Relaxed structures from a DFT study of Hf on Mo's site beside a vacancy of Te in free-standing monolayer 2H-MoTe2

They can include metastable forms and reference structures, such as a clean host or a free molecule. Learned potentials proposed many of the starting structures, and made any amorphous part.

A slab (HfMo35Te71, charge -1, net moment 1 μB), relaxed in r2SCAN+rVV10:
107
Lattice="21.2375 0 0 -10.6187 18.3922 0 0 0 20" pbc="T T F"
Te 0.006 2.15 8.034
Te 1.798 5.138 8.23
Te -1.786 5.17 8.188
Te -8.807 17.321 8.218
Te 14.161 2.049 8.346
Te 17.717 2.044 8.29
Te 3.528 2.065 8.279
Te 5.314 5.115 8.343
Te 15.931 5.112 8.332
Te -3.546 8.187 8.338
Te 0.007 8.208 8.308
Te 3.551 8.188 8.331
Te -1.771 11.257 8.341
Te 1.773 11.256 8.345
Te 10.623 14.295 8.343
Te 8.81 17.331 8.267
Te -5.297 17.377 8.334
Te 5.27 17.354 8.308
Te 7.079 2.054 8.35
Te 10.618 2.05 8.371
Te 8.851 5.112 8.374
Te 12.391 5.11 8.377
Te 7.083 8.176 8.372
Te 10.62 8.172 8.378
Te 14.157 8.176 8.366
Te -5.306 11.24 8.359
Te 5.306 11.236 8.358
Te 8.848 11.235 8.375
Te 12.39 11.234 8.375
Te -7.075 14.292 8.355
Te -3.538 14.31 8.355
Te -0.002 14.313 8.354
Te 3.535 14.303 8.355
Te 7.072 14.287 8.356
Te -1.766 17.376 8.354
Te 1.761 17.374 8.359
Mo -1.646 3.167 9.935
Hf 0.069 0.145 10.024
Mo 1.664 3.097 9.96
Mo -0.005 6.103 10.035
Mo 3.523 0.024 10.077
Mo 7.082 0.009 10.139
Mo 14.168 0.002 10.137
Mo 5.277 3.066 10.116
Mo 15.964 3.069 10.109
Mo -3.5 6.109 10.1
Mo 3.515 6.133 10.107
Mo -1.765 9.202 10.119
Mo 1.778 9.199 10.121
Mo -3.534 12.263 10.149
Mo -0.002 12.265 10.142
Mo -5.31 15.338 10.139
Mo -1.769 15.333 10.15
Mo 1.768 15.327 10.15
Mo 5.302 15.342 10.139
Mo 8.858 15.306 10.128
Mo 12.38 15.316 10.127
Mo 7.042 18.362 10.078
Mo 10.615 0.003 10.156
Mo 8.839 3.067 10.162
Mo 12.403 3.058 10.16
Mo 7.07 6.13 10.157
Mo 10.62 6.131 10.172
Mo 14.182 6.131 10.153
Mo -5.302 9.193 10.151
Mo 5.298 9.194 10.153
Mo 8.85 9.194 10.17
Mo 12.392 9.189 10.169
Mo -7.066 12.255 10.158
Mo 3.539 12.262 10.15
Mo 7.063 12.251 10.158
Mo 10.62 12.268 10.16
Te 3.365 2.069 11.832
Te 17.891 2.058 11.8
Te 1.695 5.028 11.849
Te 7.03 2.05 11.934
Te 14.215 2.048 11.929
Te -1.685 5.039 11.87
Te 5.265 5.097 11.919
Te 15.984 5.092 11.917
Te -3.51 8.142 11.912
Te 0.004 8.126 11.874
Te 3.515 8.149 11.927
Te -5.296 11.236 11.949
Te -1.764 11.228 11.933
Te 1.764 11.229 11.931
Te -7.087 14.322 11.93
Te -3.547 14.316 11.938
Te -0.002 14.305 11.941
Te 3.544 14.31 11.94
Te 7.084 14.318 11.93
Te 10.624 14.329 11.94
Te -8.839 17.412 11.947
Te -5.347 17.409 11.905
Te -1.782 17.378 11.944
Te 1.779 17.377 11.938
Te 5.321 17.389 11.93
Te 8.847 17.414 11.897
Te 10.62 2.045 11.951
Te 8.836 5.107 11.957
Te 12.41 5.104 11.95
Te 7.065 8.171 11.953
Te 10.621 8.173 11.966
Te 14.177 8.168 11.954
Te 5.297 11.234 11.953
Te 8.846 11.248 11.954
Te 12.394 11.246 11.953

A slab (HfMo35Te71, charge -1, net moment 1 μB), relaxed in r2SCAN+rVV10:
107
Lattice="21.2375 0 0 -10.6187 18.3922 0 0 0 20" pbc="T T F"
Te -0.001 2.116 8.12
Te -8.775 17.305 8.132
Te 8.773 17.305 8.131
Te 3.553 2.064 8.197
Te 17.682 2.064 8.195
Te -1.806 5.136 8.16
Te 1.804 5.136 8.161
Te 7.085 2.054 8.269
Te 10.617 2.051 8.297
Te 14.15 2.054 8.269
Te 5.312 5.12 8.278
Te 8.849 5.119 8.292
Te 12.385 5.119 8.292
Te 15.923 5.12 8.278
Te -3.55 8.186 8.259
Te -0.002 8.176 8.261
Te 3.547 8.185 8.259
Te 7.081 8.183 8.289
Te 10.617 8.182 8.304
Te 14.153 8.183 8.288
Te -5.304 11.235 8.288
Te -1.77 11.242 8.267
Te 1.767 11.242 8.267
Te 5.301 11.235 8.288
Te 8.846 11.244 8.289
Te 12.389 11.244 8.289
Te -7.056 14.279 8.257
Te -3.531 14.301 8.272
Te -0.001 14.304 8.281
Te 3.528 14.301 8.272
Te 7.054 14.279 8.257
Te 10.617 14.32 8.296
Te -5.285 17.369 8.262
Te -1.762 17.371 8.27
Te 1.759 17.371 8.27
Te 5.283 17.37 8.262
Mo -1.746 3.121 9.909
Mo 1.742 3.12 9.91
Hf 10.616 18.37 9.935
Mo 3.537 0.038 9.997
Mo 17.699 0.038 9.997
Mo 5.287 3.062 10.045
Mo 15.948 3.061 10.045
Mo -3.507 6.138 10.044
Mo -0.001 6.057 9.984
Mo 3.505 6.138 10.044
Mo -8.794 15.325 10.044
Mo 8.791 15.325 10.043
Mo 7.095 0.009 10.059
Mo 14.14 0.009 10.059
Mo 8.836 3.075 10.081
Mo 12.399 3.075 10.081
Mo 7.076 6.142 10.08
Mo 10.617 6.133 10.091
Mo 14.159 6.142 10.08
Mo -5.301 9.187 10.078
Mo -1.782 9.192 10.053
Mo 1.779 9.192 10.053
Mo 5.298 9.187 10.078
Mo 8.84 9.206 10.09
Mo 12.395 9.205 10.09
Mo -0.001 12.249 10.067
Mo -7.069 12.261 10.078
Mo -3.526 12.261 10.072
Mo 3.524 12.261 10.072
Mo 7.066 12.26 10.078
Mo 10.617 12.262 10.078
Mo -5.305 15.317 10.058
Mo -1.772 15.331 10.07
Mo 1.77 15.331 10.07
Mo 5.302 15.317 10.058
Mo -0.001 18.385 10.075
Te 3.417 2.058 11.78
Te 17.818 2.058 11.779
Te -1.723 5.037 11.804
Te 1.721 5.037 11.804
Te 5.277 5.103 11.84
Te 15.958 5.102 11.839
Te -0.001 8.111 11.8
Te 10.617 14.356 11.819
Te -5.336 17.4 11.817
Te 5.333 17.4 11.816
Te 7.045 2.047 11.857
Te 10.618 2.045 11.864
Te 14.19 2.047 11.857
Te 8.838 5.112 11.879
Te 12.397 5.112 11.879
Te -3.522 8.156 11.86
Te 3.52 8.156 11.86
Te 7.068 8.178 11.88
Te 10.617 8.184 11.879
Te 14.167 8.178 11.88
Te -5.298 11.238 11.867
Te -1.764 11.224 11.862
Te 1.762 11.224 11.861
Te 5.295 11.238 11.866
Te 8.845 11.258 11.877
Te 12.389 11.258 11.877
Te -7.071 14.313 11.865
Te -3.541 14.311 11.862
Te -0.001 14.301 11.857
Te 3.539 14.311 11.862
Te 7.068 14.313 11.865
Te -8.822 17.399 11.858
Te -1.777 17.373 11.867
Te 1.775 17.373 11.867
Te 8.818 17.398 11.859

A slab (HfMo35Te71, charge -1, net moment 3 μB), relaxed in r2SCAN+rVV10:
107
Lattice="21.2375 0 0 -10.6187 18.3922 0 0 0 20" pbc="T T F"
Te 7.062 2.043 8.144
Te 10.62 2.042 8.137
Te 8.84 5.106 8.123
Te 12.4 5.107 8.131
Te 3.526 8.161 8.135
Te 7.069 8.167 8.125
Te 10.618 8.172 8.121
Te 14.167 8.168 8.126
Te -5.297 11.237 8.129
Te -1.763 11.231 8.131
Te 1.768 11.232 8.132
Te 5.301 11.234 8.125
Te 8.848 11.247 8.12
Te 12.391 11.244 8.12
Te -7.074 14.31 8.139
Te -3.536 14.309 8.13
Te 0.002 14.303 8.135
Te 3.542 14.307 8.13
Te 7.08 14.312 8.137
Te -8.793 17.388 8.096
Te -1.768 17.37 8.13
Te 1.775 17.373 8.134
Te 3.465 2.032 8.189
Te 14.187 2.048 8.154
Te 17.789 2.044 8.228
Te 1.737 5.04 8.221
Te -1.739 5.06 8.193
Te 5.27 5.089 8.191
Te 15.967 5.095 8.189
Te 0.004 8.137 8.196
Te -3.525 8.157 8.153
Te 10.628 14.336 8.151
Te -5.317 17.393 8.184
Te 5.305 17.381 8.158
Te 8.824 17.406 8.157
Mo 7.115 0.006 9.943
Mo 14.146 0 9.944
Mo 8.846 3.071 9.925
Mo 12.393 3.065 9.927
Mo 7.087 6.132 9.928
Mo 10.617 6.126 9.915
Mo 14.159 6.136 9.934
Mo -5.308 9.195 9.925
Mo -1.778 9.211 9.947
Mo 1.792 9.208 9.944
Mo 5.3 9.192 9.922
Mo 8.844 9.199 9.91
Mo 12.391 9.196 9.912
Mo -7.07 12.253 9.918
Mo -3.525 12.264 9.924
Mo 0.001 12.257 9.927
Mo 3.535 12.263 9.922
Mo 7.07 12.255 9.916
Mo 10.621 12.263 9.916
Mo -8.826 15.323 9.946
Mo -5.296 15.313 9.937
Mo -1.766 15.329 9.926
Mo 1.773 15.327 9.926
Mo 5.301 15.325 9.936
Mo 8.837 15.313 9.945
Mo 0.002 18.383 9.926
Mo 3.542 0.022 9.995
Mo 5.302 3.018 9.967
Mo 15.939 3.043 9.98
Mo -3.503 6.144 9.981
Mo -0.018 6.097 10.01
Mo 3.503 6.168 9.971
Hf -10.529 18.349 10.047
Mo 7.031 18.386 9.993
Mo 1.905 3.114 10.113
Mo 19.329 3.218 10.149
Te 7.109 2.042 11.742
Te 10.617 2.043 11.713
Te 14.132 2.042 11.744
Te 5.31 5.11 11.717
Te 8.852 5.113 11.718
Te 12.382 5.113 11.717
Te 15.923 5.12 11.739
Te -3.552 8.209 11.745
Te 0.007 8.202 11.737
Te 7.082 8.179 11.711
Te 10.616 8.177 11.701
Te 14.152 8.184 11.718
Te -5.304 11.243 11.713
Te 5.307 11.238 11.712
Te 8.849 11.239 11.705
Te 12.389 11.238 11.707
Te -1.766 11.254 11.732
Te 1.773 11.254 11.728
Te -7.064 14.28 11.725
Te -3.526 14.3 11.726
Te 0.003 14.304 11.717
Te 3.534 14.297 11.723
Te 7.07 14.281 11.725
Te 10.625 14.303 11.716
Te -5.273 17.361 11.731
Te -1.753 17.362 11.733
Te 1.758 17.363 11.729
Te -0.005 2.151 11.777
Te 1.796 5.174 11.847
Te 3.553 8.205 11.752
Te 5.262 17.346 11.755
Te 8.784 17.318 11.825
Te 3.614 2.022 11.853
Te 17.626 2.015 11.851
Te -1.797 5.224 11.904
Te -8.764 17.294 11.888

A slab (HfMo35Te71, charge -1, net moment 1 μB), relaxed in r2SCAN+rVV10:
107
Lattice="21.2375 0 0 -10.6187 18.3922 0 0 0 20" pbc="T T F"
Te 14.028 1.945 8.122
Te 1.835 5.201 8.131
Te -3.502 8.312 8.12
Te 8.727 17.294 8.11
Te -8.778 17.35 8.07
Te 17.581 1.85 8.194
Te 10.585 2.032 8.224
Te 3.499 2.096 8.199
Te 7.081 2.054 8.182
Te 5.343 5.117 8.249
Te 8.89 5.115 8.201
Te 12.463 5.084 8.211
Te -1.638 5.261 8.204
Te 14.225 8.132 8.212
Te 3.572 8.216 8.206
Te 7.117 8.18 8.197
Te 10.666 8.162 8.224
Te 0.037 8.273 8.204
Te 5.315 11.23 8.21
Te 8.87 11.234 8.204
Te 12.41 11.226 8.2
Te -5.301 11.262 8.222
Te -1.757 11.299 8.198
Te 1.776 11.271 8.185
Te -7.063 14.297 8.185
Te -3.552 14.328 8.191
Te -0.029 14.313 8.205
Te 3.501 14.268 8.194
Te 7.039 14.253 8.191
Te 1.697 17.324 8.193
Te 5.175 17.275 8.178
Te -1.801 17.369 8.188
Te 16.125 4.996 8.311
Te 10.628 14.328 8.265
Te -5.332 17.41 8.255
Mo 7.109 0.038 10
Mo 3.473 0.077 10
Te -0.523 2.398 9.999
Mo 15.718 2.782 10
Mo 5.33 3.022 10
Mo 12.393 3.032 10
Mo 8.823 3.079 10
Mo 1.893 3.298 10
Mo 18.19 3.788 9.999
Mo 10.68 6.099 10
Mo 14.25 6.085 10
Mo 3.545 6.184 10
Mo 7.145 6.156 10
Mo 0.19 6.253 10
Mo -3.375 6.434 10
Mo -5.258 9.196 10
Mo 5.349 9.193 10
Mo 8.875 9.195 10
Mo 12.457 9.181 10
Mo -1.778 9.273 10
Mo 1.802 9.271 10
Mo 7.082 12.238 10
Mo 10.643 12.229 10
Mo -7.081 12.272 10
Mo -3.52 12.304 10
Mo 0.014 12.28 10
Mo 3.524 12.253 10
Mo -8.761 15.35 10
Mo -5.315 15.308 10
Mo -1.8 15.342 10
Mo 1.742 15.302 10
Mo 5.253 15.257 10
Mo 8.751 15.287 10
Hf 10.624 18.075 10
Mo 6.918 18.188 10
Mo -0.042 18.355 10
Mo 3.432 18.351 10
Te 16.126 4.996 11.688
Te 10.628 14.328 11.735
Te -5.332 17.411 11.745
Te 17.582 1.85 11.805
Te 10.585 2.032 11.776
Te 3.498 2.096 11.801
Te 7.081 2.054 11.818
Te 5.343 5.117 11.752
Te 8.89 5.115 11.799
Te 12.463 5.084 11.789
Te -1.638 5.26 11.795
Te 14.225 8.132 11.788
Te 3.572 8.216 11.794
Te 7.117 8.18 11.804
Te 10.666 8.162 11.776
Te 0.036 8.272 11.796
Te 5.315 11.23 11.791
Te 8.87 11.234 11.797
Te 12.41 11.225 11.8
Te -5.301 11.262 11.778
Te -1.757 11.299 11.803
Te 1.776 11.271 11.815
Te -7.063 14.297 11.815
Te -3.552 14.328 11.81
Te -0.03 14.313 11.795
Te 3.501 14.269 11.807
Te 7.039 14.253 11.81
Te 1.697 17.324 11.807
Te 5.175 17.275 11.822
Te -1.801 17.369 11.812
Te 14.029 1.945 11.878
Te 1.835 5.201 11.868
Te -3.502 8.312 11.88
Te 8.727 17.294 11.89
Te -8.778 17.35 11.93

A slab (HfMo35Te71, charge -1, net moment 1 μB), relaxed in HSE06:
107
Lattice="21.0747 0 0 -10.5374 18.2512 0 0 0 20" pbc="T T F"
Te 0 2.124 7.997
Te 3.487 2.061 8.326
Te 17.587 2.061 8.326
Te -1.779 5.075 8.277
Te 1.779 5.075 8.277
Te 0 8.135 8.337
Te -8.741 17.197 8.332
Te 8.74 17.197 8.332
Te 7.019 2.036 8.395
Te 10.537 2.036 8.414
Te 14.056 2.036 8.395
Te 5.276 5.075 8.376
Te 8.783 5.071 8.412
Te 12.291 5.071 8.412
Te 15.798 5.075 8.377
Te -3.519 8.113 8.369
Te 3.519 8.114 8.369
Te 7.028 8.109 8.404
Te 10.537 8.112 8.424
Te 14.046 8.109 8.404
Te -5.266 11.146 8.404
Te 5.266 11.146 8.404
Te -1.757 11.163 8.375
Te 1.757 11.164 8.375
Te 8.779 11.152 8.411
Te 12.296 11.152 8.411
Te -6.991 14.165 8.355
Te -3.507 14.2 8.394
Te 0 14.202 8.39
Te 3.507 14.2 8.394
Te 6.991 14.165 8.355
Te 10.537 14.212 8.435
Te -5.25 17.24 8.375
Te -1.748 17.244 8.387
Te 1.748 17.244 8.387
Te 5.251 17.24 8.375
Mo -1.601 3.041 9.991
Mo 1.6 3.041 9.991
Mo 3.528 0.045 10.117
Mo 17.547 0.045 10.117
Hf 0 0.279 10.093
Mo -3.496 6.072 10.136
Mo 0 6.058 10.061
Mo 3.496 6.072 10.136
Mo -1.755 9.123 10.146
Mo 1.755 9.123 10.146
Mo 14.039 -0.002 10.171
Mo 8.768 3.045 10.194
Mo 12.306 3.044 10.194
Mo 5.228 3.056 10.151
Mo 15.845 3.056 10.151
Mo 7.017 6.083 10.188
Mo 10.537 6.081 10.203
Mo 14.058 6.083 10.188
Mo -5.259 9.11 10.181
Mo 5.259 9.111 10.181
Mo 8.771 9.129 10.201
Mo 12.304 9.128 10.201
Mo -7.018 12.175 10.19
Mo -3.501 12.167 10.176
Mo 0 12.164 10.167
Mo 3.501 12.167 10.177
Mo 7.018 12.175 10.19
Mo 10.537 12.155 10.196
Mo -8.678 15.168 10.173
Mo -5.281 15.202 10.171
Mo -1.753 15.22 10.177
Mo 1.753 15.22 10.177
Mo 5.28 15.202 10.172
Mo 8.678 15.169 10.173
Mo -3.502 18.249 10.171
Mo 0 18.248 10.186
Te 3.326 2.065 11.86
Te 17.747 2.065 11.86
Te -1.672 4.974 11.866
Te 1.672 4.975 11.866
Te 15.847 5.062 11.95
Te -3.48 8.077 11.942
Te 0 8.056 11.896
Te 3.48 8.077 11.943
Te 10.537 14.234 11.926
Te -8.755 17.269 11.94
Te -5.293 17.268 11.932
Te 5.293 17.268 11.932
Te 8.755 17.269 11.941
Te 6.972 2.032 11.954
Te 10.537 2.028 11.972
Te 14.102 2.032 11.955
Te 5.228 5.062 11.95
Te 8.767 5.066 11.982
Te 12.307 5.066 11.982
Te 7.008 8.105 11.979
Te 10.537 8.114 11.983
Te 14.067 8.105 11.979
Te -5.252 11.142 11.963
Te -1.748 11.136 11.951
Te 1.747 11.136 11.951
Te 5.252 11.143 11.963
Te 8.773 11.161 11.984
Te 12.302 11.161 11.984
Te -6.989 14.187 12.003
Te -3.511 14.203 11.957
Te 0 14.192 11.957
Te 3.511 14.203 11.957
Te 6.989 14.188 12.003
Te -1.762 17.242 11.971
Te 1.762 17.242 11.971

A slab (HfMo35Te71, charge -1, net moment 1 μB), relaxed in HSE06:
107
Lattice="21.0747 0 0 -10.5374 18.2512 0 0 0 20" pbc="T T F"
Te 0.007 2.147 8.065
Te 3.525 2.037 8.248
Te 1.785 5.115 8.208
Te -1.777 5.154 8.152
Te -8.725 17.178 8.196
Te 7.032 2.034 8.324
Te 10.535 2.032 8.342
Te 14.045 2.028 8.322
Te 17.558 2.013 8.263
Te 5.274 5.076 8.321
Te 8.784 5.073 8.344
Te 12.295 5.071 8.347
Te 15.807 5.076 8.305
Te -3.522 8.131 8.314
Te 0.007 8.146 8.293
Te 3.525 8.131 8.307
Te 7.029 8.116 8.344
Te 10.537 8.111 8.349
Te 14.047 8.116 8.338
Te 12.295 11.149 8.349
Te -5.265 11.155 8.335
Te -1.758 11.17 8.319
Te 1.758 11.169 8.323
Te 5.265 11.15 8.334
Te -7.018 14.179 8.335
Te -3.51 14.197 8.332
Te -0.003 14.2 8.331
Te 3.505 14.19 8.335
Te 7.013 14.175 8.334
Te 10.543 14.189 8.329
Te -5.25 17.238 8.315
Te -1.751 17.238 8.329
Te 1.743 17.236 8.334
Te 5.218 17.212 8.284
Te 8.724 17.195 8.256
Te 8.78 11.152 8.351
Mo 1.712 3.088 9.934
Mo -1.692 3.178 9.904
Hf 0.082 0.105 10.016
Mo -0.01 6.059 10.013
Mo 3.512 0.021 10.057
Mo 7.036 0.006 10.108
Mo 10.534 0.002 10.123
Mo 5.247 3.038 10.085
Mo 8.776 3.045 10.126
Mo 12.302 3.035 10.124
Mo 15.831 3.05 10.075
Mo -3.479 6.069 10.067
Mo 3.49 6.096 10.077
Mo 7.02 6.085 10.122
Mo 10.539 6.085 10.134
Mo 14.071 6.085 10.117
Mo -5.266 9.125 10.119
Mo -1.754 9.134 10.091
Mo 1.766 9.131 10.094
Mo 5.259 9.125 10.122
Mo 8.782 9.123 10.136
Mo 12.295 9.119 10.135
Mo -7.012 12.157 10.128
Mo -3.507 12.167 10.12
Mo -0.002 12.17 10.114
Mo 3.51 12.165 10.121
Mo 7.006 12.157 10.129
Mo 10.54 12.172 10.13
Mo -5.265 15.213 10.112
Mo -1.754 15.212 10.12
Mo 1.751 15.207 10.12
Mo 5.256 15.223 10.112
Mo 8.782 15.178 10.103
Mo 12.294 15.194 10.104
Mo 3.516 18.246 10.107
Mo 6.959 18.213 10.059
Te 3.371 2.05 11.811
Te 17.721 2.039 11.77
Te -1.686 5.016 11.844
Te 1.694 5.004 11.816
Te 0.004 8.069 11.84
Te 6.987 2.033 11.894
Te 10.537 2.03 11.91
Te 14.097 2.032 11.886
Te 5.232 5.06 11.875
Te 8.771 5.069 11.914
Te 12.312 5.066 11.906
Te 15.854 5.058 11.875
Te -3.489 8.083 11.874
Te 3.492 8.091 11.891
Te 7.013 8.107 11.912
Te 10.538 8.11 11.924
Te 14.064 8.105 11.912
Te -5.256 11.148 11.912
Te -1.751 11.142 11.898
Te 1.75 11.143 11.897
Te 5.257 11.146 11.916
Te 8.778 11.16 11.915
Te 12.298 11.156 11.915
Te -7.027 14.204 11.897
Te -3.517 14.202 11.904
Te -0.003 14.194 11.906
Te 3.512 14.197 11.903
Te 7.023 14.201 11.898
Te 10.543 14.217 11.902
Te -1.764 17.242 11.907
Te 1.759 17.242 11.902
Te 5.261 17.246 11.904
Te -8.744 17.26 11.935
Te -5.292 17.269 11.871
Te 8.755 17.263 11.872

A slab (HfMo35Te71, charge -1, net moment 3 μB), relaxed in HSE06:
107
Lattice="21.0747 0 0 -10.5374 18.2512 0 0 0 20" pbc="T T F"
Te 8.77 5.067 8.143
Te 7.013 8.102 8.145
Te 10.533 8.107 8.144
Te 14.055 8.104 8.145
Te -5.258 11.148 8.147
Te -1.751 11.145 8.146
Te 1.753 11.147 8.147
Te 5.259 11.146 8.145
Te 8.779 11.157 8.139
Te 12.294 11.153 8.138
Te -3.508 14.195 8.143
Te 3.511 14.195 8.145
Te 7.02 14.196 8.15
Te -8.71 17.237 8.093
Te -1.753 17.235 8.144
Te 1.756 17.238 8.148
Te 3.447 2.017 8.205
Te 7.011 2.025 8.159
Te 10.536 2.027 8.157
Te 14.071 2.031 8.168
Te 17.636 2.028 8.24
Te -1.732 5.032 8.201
Te 1.729 5.016 8.23
Te 5.227 5.05 8.218
Te 12.301 5.067 8.15
Te 15.84 5.059 8.208
Te -3.502 8.098 8.167
Te 0.003 8.079 8.214
Te 3.499 8.104 8.151
Te -7.017 14.192 8.152
Te 0 14.192 8.151
Te 10.546 14.221 8.169
Te 5.251 17.242 8.166
Te -5.269 17.254 8.198
Te 8.739 17.257 8.165
Mo 8.775 3.048 9.937
Mo 12.296 3.042 9.939
Mo 7.034 6.086 9.942
Mo 10.533 6.076 9.93
Mo 14.046 6.09 9.947
Mo 5.259 9.12 9.935
Mo 8.773 9.127 9.924
Mo 12.295 9.124 9.925
Mo 15.804 9.122 9.936
Mo -3.497 12.169 9.932
Mo 0 12.162 9.935
Mo 3.504 12.169 9.931
Mo 7.014 12.159 9.926
Mo 10.54 12.165 9.927
Mo 14.055 12.154 9.927
Mo -5.253 15.187 9.943
Mo -1.755 15.21 9.934
Mo 1.758 15.209 9.934
Mo 5.256 15.206 9.942
Mo 0 18.238 9.936
Mo 3.519 0.015 9.997
Mo 7.067 0.005 9.951
Mo 5.267 2.985 9.978
Mo 15.807 3.02 9.988
Mo -3.479 6.105 9.989
Mo -0.019 6.052 10.017
Mo 3.469 6.133 9.983
Mo -1.77 9.144 9.956
Mo 1.781 9.143 9.954
Mo -8.752 15.199 9.952
Mo 8.762 15.184 9.95
Hf -10.435 18.195 10.045
Mo 3.493 18.248 9.951
Mo 6.959 18.237 9.993
Mo 1.91 3.114 10.125
Mo 19.172 3.205 10.151
Te 7.057 2.021 11.748
Te 10.534 2.025 11.715
Te 14.019 2.022 11.747
Te 5.263 5.069 11.716
Te 8.782 5.071 11.726
Te 12.285 5.071 11.724
Te 15.8 5.081 11.739
Te -3.526 8.15 11.749
Te 0.005 8.142 11.735
Te 7.025 8.116 11.72
Te 10.532 8.112 11.706
Te 14.042 8.12 11.724
Te 12.293 11.149 11.713
Te -5.264 11.156 11.714
Te -1.754 11.169 11.734
Te 1.757 11.17 11.732
Te 5.264 11.153 11.714
Te 8.779 11.152 11.71
Te -7.007 14.166 11.727
Te -3.499 14.187 11.728
Te 0.001 14.193 11.717
Te 3.504 14.187 11.724
Te 7.011 14.17 11.727
Te 10.544 14.194 11.712
Te -5.23 17.222 11.727
Te -1.739 17.225 11.736
Te 1.741 17.227 11.731
Te 17.485 1.992 11.844
Te 0.001 2.143 11.774
Te 3.524 8.149 11.76
Te 5.213 17.208 11.755
Te 8.703 17.181 11.818
Te 3.592 1.997 11.855
Te -1.785 5.19 11.907
Te 1.78 5.15 11.857
Te -8.687 17.153 11.893

A slab (HfMo35Te71, charge -1, net moment 1 μB), relaxed in HSE06:
107
Lattice="21.0747 0 0 -10.5374 18.2512 0 0 0 20" pbc="T T F"
Te 6.985 2.03 8.111
Te 10.536 2.027 8.096
Te 14.096 2.03 8.118
Te 5.228 5.055 8.134
Te 8.77 5.065 8.09
Te 12.311 5.063 8.097
Te 15.854 5.055 8.131
Te -3.49 8.082 8.128
Te 3.492 8.089 8.112
Te 7.013 8.103 8.092
Te 10.538 8.106 8.082
Te 14.063 8.102 8.092
Te -5.256 11.145 8.094
Te -1.751 11.14 8.105
Te 1.75 11.141 8.106
Te 5.257 11.143 8.089
Te 8.778 11.156 8.089
Te 12.298 11.152 8.088
Te -7.025 14.2 8.108
Te -3.516 14.199 8.1
Te -0.003 14.191 8.099
Te 3.512 14.194 8.1
Te 7.023 14.198 8.105
Te 10.544 14.213 8.105
Te -1.764 17.239 8.098
Te 1.759 17.239 8.102
Te 5.261 17.242 8.103
Te -8.742 17.254 8.071
Te -5.292 17.265 8.137
Te 8.757 17.259 8.134
Te 3.373 2.042 8.193
Te 17.716 2.034 8.231
Te -1.69 5.016 8.161
Te 1.696 5.001 8.19
Te 0.005 8.068 8.166
Mo 7.039 0.004 9.898
Mo 5.244 3.029 9.922
Mo 8.774 3.042 9.879
Mo 12.302 3.034 9.881
Mo 15.832 3.045 9.93
Mo -3.479 6.071 9.937
Mo 3.486 6.097 9.929
Mo 7.021 6.082 9.884
Mo 10.538 6.08 9.87
Mo 14.068 6.082 9.888
Mo -5.266 9.121 9.885
Mo -1.756 9.133 9.913
Mo 1.769 9.131 9.911
Mo 5.26 9.121 9.883
Mo 8.781 9.12 9.869
Mo 12.295 9.116 9.87
Mo -7.013 12.154 9.877
Mo -3.505 12.165 9.885
Mo -0.002 12.166 9.89
Mo 3.509 12.163 9.883
Mo 7.008 12.154 9.876
Mo 10.54 12.167 9.875
Mo -5.264 15.207 9.894
Mo -1.755 15.21 9.885
Mo 1.752 15.206 9.884
Mo 5.257 15.218 9.892
Mo 8.78 15.174 9.902
Mo 12.298 15.189 9.903
Mo -0.003 18.249 9.881
Mo 3.513 18.243 9.898
Mo 6.96 18.212 9.946
Mo 3.512 0.019 9.951
Hf 0.086 0.085 9.996
Mo -0.01 6.055 9.989
Mo 1.727 3.087 10.075
Mo -1.706 3.175 10.101
Te 7.033 2.031 11.683
Te 10.535 2.029 11.662
Te 14.044 2.026 11.683
Te 17.552 2.008 11.747
Te 5.272 5.073 11.682
Te 8.783 5.07 11.661
Te 12.294 5.068 11.658
Te 15.806 5.074 11.698
Te -3.522 8.13 11.692
Te 0.007 8.144 11.709
Te 3.525 8.131 11.699
Te 7.029 8.112 11.661
Te 10.537 8.108 11.654
Te 14.046 8.113 11.666
Te 5.265 11.148 11.669
Te 8.78 11.148 11.654
Te 12.295 11.145 11.656
Te -5.265 11.151 11.668
Te -1.757 11.168 11.686
Te 1.758 11.167 11.682
Te -7.016 14.173 11.672
Te -3.508 14.193 11.674
Te -0.002 14.197 11.673
Te 3.505 14.188 11.67
Te 7.013 14.171 11.672
Te 10.543 14.185 11.676
Te -5.247 17.233 11.69
Te -1.749 17.235 11.677
Te 1.743 17.234 11.672
Te 5.217 17.209 11.719
Te 3.529 2.029 11.765
Te 1.784 5.116 11.801
Te -8.72 17.169 11.816
Te 8.721 17.187 11.752
Te 0.007 2.142 11.929
Te -1.777 5.153 11.853
